Relaxed structures: P63/mmc Ti2GaN(0001) on Im-3m Fe(111)

7 cells of Ti2GaN(0001) on 4 of Fe(111), with [41-50] along [10-1]; the film is strained by +2.0% and +2.0% in the plane and −1.1% along its normal. The learned potential PET-MAD placed the film on the substrate, for up to three pairs of terminations. DFT then relaxed up to 6 Å on each side of the interface, with the rest of the substrate held and the rest of the film rigid, and the same atoms of each slab alone.

The interface (56 Fe, 14 Ga, 14 N and 28 Ti atoms), relaxed in r2SCAN+rVV10:
112
Lattice="8.075 0 0 -4.0375 6.9932 0 0 0 38.4" pbc="T T F"
Fe 0 2.331 7.455
Fe 4.038 2.331 7.455
Fe -2.019 5.828 7.455
Fe 2.019 5.828 7.455
Fe 0 0 8.279
Fe 4.037 0 8.279
Fe -2.019 3.497 8.279
Fe 2.019 3.497 8.279
Fe 2.019 1.165 9.103
Fe 6.056 1.165 9.103
Fe 0 4.662 9.103
Fe 4.037 4.662 9.103
Fe 0 2.331 9.927
Fe 4.038 2.331 9.927
Fe -2.019 5.828 9.927
Fe 2.019 5.828 9.927
Fe 0 0 10.752
Fe 4.038 0 10.752
Fe -2.019 3.497 10.752
Fe 2.019 3.497 10.752
Fe 2.019 1.165 11.576
Fe 6.056 1.165 11.576
Fe 0 4.662 11.576
Fe 4.037 4.662 11.576
Fe 0 2.331 12.4
Fe 4.038 2.331 12.4
Fe -2.019 5.828 12.4
Fe 2.019 5.828 12.4
Fe -0.003 0.004 13.208
Fe 4.031 0.005 13.21
Fe 2.011 3.498 13.208
Fe 6.052 3.499 13.181
Fe 2.012 1.17 14.086
Fe 6.05 1.177 14.062
Fe -0.017 4.669 14.063
Fe 4.033 4.661 14.063
Fe -0.004 2.341 14.899
Fe 4.027 2.329 14.898
Fe -2.035 5.839 14.899
Fe 2.006 5.833 14.888
Fe 6.045 3.504 15.624
Fe 4.019 0.005 15.66
Fe 8.064 0.012 15.656
Fe 2.009 3.501 15.659
Fe 6.059 1.158 16.627
Fe -0.009 4.688 16.636
Fe 4.008 4.665 16.632
Fe 2.007 1.174 16.746
Fe 4.069 2.309 17.438
Fe -0.012 2.384 17.445
Fe -2.065 5.818 17.445
Fe 2.011 5.83 17.44
Fe 8.038 0.046 17.944
Fe 2.067 3.499 17.946
Fe 6.037 3.51 17.855
Fe -0.021 6.956 17.947
Ti 5.543 0.511 19.802
Ti 0.848 4.528 19.812
Ti 3.753 5.446 19.799
Ti 0.324 1.526 19.917
Ti 3.212 2.471 19.917
Ti -1.458 6.493 19.918
Ti -1.999 3.496 20.098
N 2.034 5.83 20.988
N 3.778 0.814 21.066
N 6.674 1.819 21.068
N 1.468 2.858 21.066
N 4.317 3.819 21.069
N -0.849 4.86 21.069
N -3.185 6.824 21.066
Ti 7.211 0.16 22.151
Ti 2.03 1.172 22.182
Ti 4.91 2.137 22.19
Ti -0.247 3.175 22.191
Ti 2.605 4.179 22.15
Ti -2.612 5.186 22.19
Ti 0.311 6.163 22.152
Ga 5.495 0.506 24.312
Ga 0.304 1.505 24.312
Ga 3.187 2.504 24.312
Ga -2.004 3.503 24.312
Ga 0.88 4.502 24.312
Ga 3.764 5.501 24.312
Ga -1.427 6.5 24.312
Ti 7.224 0.167 26.433
Ti 2.033 1.166 26.433
Ti 4.917 2.165 26.433
Ti -0.274 3.164 26.433
Ti 2.61 4.163 26.433
Ti -2.581 5.162 26.433
Ti 0.303 6.161 26.433
N 3.764 0.833 27.563
N 6.648 1.832 27.563
N 1.457 2.831 27.563
N 4.341 3.83 27.563
N -0.85 4.829 27.563
N 2.034 5.828 27.563
N -3.157 6.827 27.563
Ti 5.497 0.501 28.695
Ti 0.306 1.5 28.695
Ti 3.19 2.499 28.695
Ti -2.001 3.498 28.695
Ti 0.883 4.497 28.695
Ti 3.767 5.496 28.695
Ti -1.424 6.495 28.695
Ga 7.234 0.17 30.833
Ga 2.043 1.169 30.833
Ga 4.927 2.168 30.833
Ga -0.265 3.167 30.833
Ga 2.619 4.167 30.833
Ga -2.572 5.166 30.833
Ga 0.312 6.165 30.833

The strained slab of P63/mmc Ti2GaN(0001) alone (14 Ga, 14 N and 28 Ti atoms), relaxed in r2SCAN+rVV10:
56
Lattice="8.075 0 0 -4.0375 6.9932 0 0 0 24" pbc="T T F"
Ti 5.498 0.489 6.54
Ti 0.307 1.489 6.54
Ti 3.19 2.488 6.54
Ti -2.001 3.487 6.54
Ti 0.883 4.486 6.54
Ti 3.768 5.485 6.54
Ti -1.424 6.483 6.54
N 3.759 0.829 7.643
N 6.643 1.827 7.643
N 1.452 2.826 7.643
N 4.336 3.825 7.643
N -0.855 4.824 7.643
N 2.029 5.824 7.643
N -3.162 6.822 7.643
Ti 7.215 0.164 8.774
Ti 2.024 1.162 8.774
Ti 4.908 2.161 8.774
Ti -0.283 3.16 8.774
Ti 2.601 4.16 8.774
Ti -2.591 5.159 8.774
Ti 0.293 6.158 8.774
Ga 5.492 0.503 10.913
Ga 0.301 1.502 10.913
Ga 3.185 2.501 10.913
Ga -2.006 3.5 10.913
Ga 0.878 4.499 10.913
Ga 3.762 5.498 10.913
Ga -1.429 6.497 10.913
Ti 7.222 0.163 13.034
Ti 2.031 1.162 13.034
Ti 4.915 2.161 13.034
Ti -0.276 3.16 13.034
Ti 2.608 4.159 13.034
Ti -2.584 5.158 13.034
Ti 0.3 6.157 13.034
N 3.762 0.83 14.164
N 6.646 1.829 14.164
N 1.455 2.828 14.164
N 4.339 3.827 14.164
N -0.852 4.826 14.164
N 2.032 5.825 14.164
N -3.159 6.824 14.164
Ti 5.495 0.497 15.296
Ti 0.304 1.496 15.296
Ti 3.188 2.495 15.296
Ti -2.003 3.494 15.296
Ti 0.881 4.493 15.296
Ti 3.765 5.492 15.296
Ti -1.426 6.491 15.296
Ga 7.232 0.167 17.434
Ga 2.04 1.166 17.434
Ga 4.924 2.165 17.434
Ga -0.267 3.164 17.434
Ga 2.617 4.163 17.434
Ga -2.574 5.162 17.434
Ga 0.31 6.161 17.434

The interface (56 Fe, 14 Ga, 14 N and 28 Ti atoms), relaxed in r2SCAN+rVV10:
112
Lattice="8.075 0 0 -4.0375 6.9932 0 0 0 36" pbc="T T F"
Fe 0 2.331 6.534
Fe 4.038 2.331 6.534
Fe -2.019 5.828 6.534
Fe 2.019 5.828 6.534
Fe 0 0 7.358
Fe 4.037 0 7.358
Fe -2.019 3.497 7.358
Fe 2.019 3.497 7.358
Fe 2.019 1.165 8.183
Fe 6.056 1.165 8.183
Fe 0 4.662 8.183
Fe 4.037 4.662 8.183
Fe 0 2.331 9.007
Fe 4.038 2.331 9.007
Fe -2.019 5.828 9.007
Fe 2.019 5.828 9.007
Fe 0 0 9.831
Fe 4.038 0 9.831
Fe -2.019 3.497 9.831
Fe 2.019 3.497 9.831
Fe 2.019 1.165 10.655
Fe 6.056 1.165 10.655
Fe 0 4.662 10.655
Fe 4.037 4.662 10.655
Fe 0 2.331 11.479
Fe 4.038 2.331 11.479
Fe -2.019 5.828 11.479
Fe 2.019 5.828 11.479
Fe 0.003 0.007 12.299
Fe 4.027 0.007 12.297
Fe 2.014 3.491 12.299
Fe 6.051 3.498 12.287
Fe 2.011 1.169 13.141
Fe 6.052 1.169 13.113
Fe -0.006 4.663 13.113
Fe 4.032 4.664 13.115
Fe 2.01 5.832 13.919
Fe -0.006 2.335 13.964
Fe 4.026 2.332 13.962
Fe -2.027 5.835 13.96
Fe 6.049 3.498 14.743
Fe 0.009 0.013 14.782
Fe 4.018 0.006 14.779
Fe 2.015 3.483 14.782
Fe 6.054 1.167 15.624
Fe -0.006 4.664 15.627
Fe 4.03 4.659 15.626
Fe 2.015 1.168 15.737
Fe 2.019 5.828 16.302
Fe 4.074 2.349 16.423
Fe -0.037 2.359 16.426
Fe -2.032 5.787 16.417
Fe 6.051 3.504 17.091
Fe 2.034 3.591 17.174
Fe 0.072 6.924 17.157
Fe 3.951 6.952 17.168
Ga 6.134 1.39 18.353
Ga 4.192 4.476 18.371
Ga -0.22 4.595 18.362
Ga 0.718 1.931 18.671
Ga 3.355 1.893 18.67
Ga 2.021 5.826 18.694
Ga -2.035 6.616 18.672
Ti 7.249 0.194 20.641
Ti 2.604 4.11 20.646
Ti 0.241 6.172 20.642
Ti 2.02 1.158 20.82
Ti 4.925 2.187 20.75
Ti -0.317 3.155 20.755
Ti -2.581 5.133 20.757
N 5.49 0.489 21.812
N 0.864 4.509 21.816
N 3.737 5.485 21.818
N 0.278 1.503 21.911
N 3.18 2.505 21.906
N 6.053 3.496 21.874
N -1.447 6.479 21.911
Ti 2.016 5.833 22.939
Ti 3.763 0.825 22.989
Ti 6.623 1.827 22.989
Ti 1.442 2.859 22.994
Ti 4.316 3.842 22.991
Ti -0.859 4.834 22.988
Ti -3.199 6.827 22.993
Ga 7.209 0.162 25.115
Ga 2.018 1.161 25.115
Ga 4.902 2.16 25.115
Ga -0.289 3.159 25.115
Ga 2.595 4.158 25.115
Ga -2.596 5.157 25.115
Ga 0.288 6.156 25.115
Ti 3.746 0.829 27.241
Ti 6.63 1.828 27.241
Ti 1.439 2.827 27.241
Ti 4.323 3.826 27.241
Ti -0.868 4.825 27.241
Ti 2.016 5.824 27.241
Ti -3.176 6.824 27.241
N 5.475 0.498 28.354
N 0.284 1.497 28.354
N 3.168 2.496 28.354
N 6.052 3.495 28.354
N 0.861 4.494 28.354
N 3.744 5.493 28.354
N -1.447 6.492 28.354
Ti 7.205 0.161 29.461
Ti 2.014 1.16 29.461
Ti 4.897 2.159 29.461
Ti -0.294 3.158 29.461
Ti 2.59 4.157 29.461
Ti -2.601 5.156 29.461
Ti 0.283 6.155 29.461

The strained slab of P63/mmc Ti2GaN(0001) alone (14 Ga, 14 N and 28 Ti atoms), relaxed in r2SCAN+rVV10:
56
Lattice="8.075 0 0 -4.0375 6.9932 0 0 0 24" pbc="T T F"
Ga 3.774 0.814 6.575
Ga 6.656 1.815 6.575
Ga 1.46 2.814 6.575
Ga 4.351 3.816 6.575
Ga -0.847 4.809 6.575
Ga 2.038 5.813 6.574
Ga -3.153 6.816 6.575
Ti 7.209 0.159 8.698
Ti 2.019 1.158 8.697
Ti 4.903 2.157 8.697
Ti -0.289 3.156 8.699
Ti 2.595 4.155 8.696
Ti -2.596 5.155 8.697
Ti 0.288 6.152 8.698
N 5.483 0.493 9.845
N 0.292 1.492 9.845
N 3.176 2.492 9.845
N -2.016 3.49 9.845
N 0.869 4.489 9.845
N 3.752 5.488 9.845
N -1.438 6.488 9.845
Ti 3.759 0.833 10.957
Ti 6.642 1.832 10.958
Ti 1.452 2.831 10.957
Ti 4.335 3.83 10.957
Ti -0.856 4.829 10.957
Ti 2.028 5.828 10.957
Ti -3.163 6.827 10.957
Ga 7.214 0.159 13.088
Ga 2.022 1.158 13.088
Ga 4.906 2.157 13.088
Ga -0.285 3.156 13.088
Ga 2.599 4.155 13.088
Ga -2.592 5.154 13.088
Ga 0.292 6.153 13.088
Ti 3.75 0.826 15.214
Ti 6.634 1.825 15.214
Ti 1.443 2.824 15.214
Ti 4.327 3.823 15.214
Ti -0.864 4.822 15.214
Ti 2.02 5.821 15.214
Ti -3.171 6.82 15.214
N 5.479 0.495 16.327
N 0.288 1.494 16.327
N 3.172 2.493 16.327
N 6.056 3.492 16.327
N 0.865 4.491 16.327
N 3.749 5.49 16.327
N -1.442 6.489 16.327
Ti 7.209 0.158 17.434
Ti 2.018 1.157 17.434
Ti 4.902 2.156 17.434
Ti -0.289 3.155 17.434
Ti 2.595 4.154 17.434
Ti -2.596 5.153 17.434
Ti 0.288 6.152 17.434
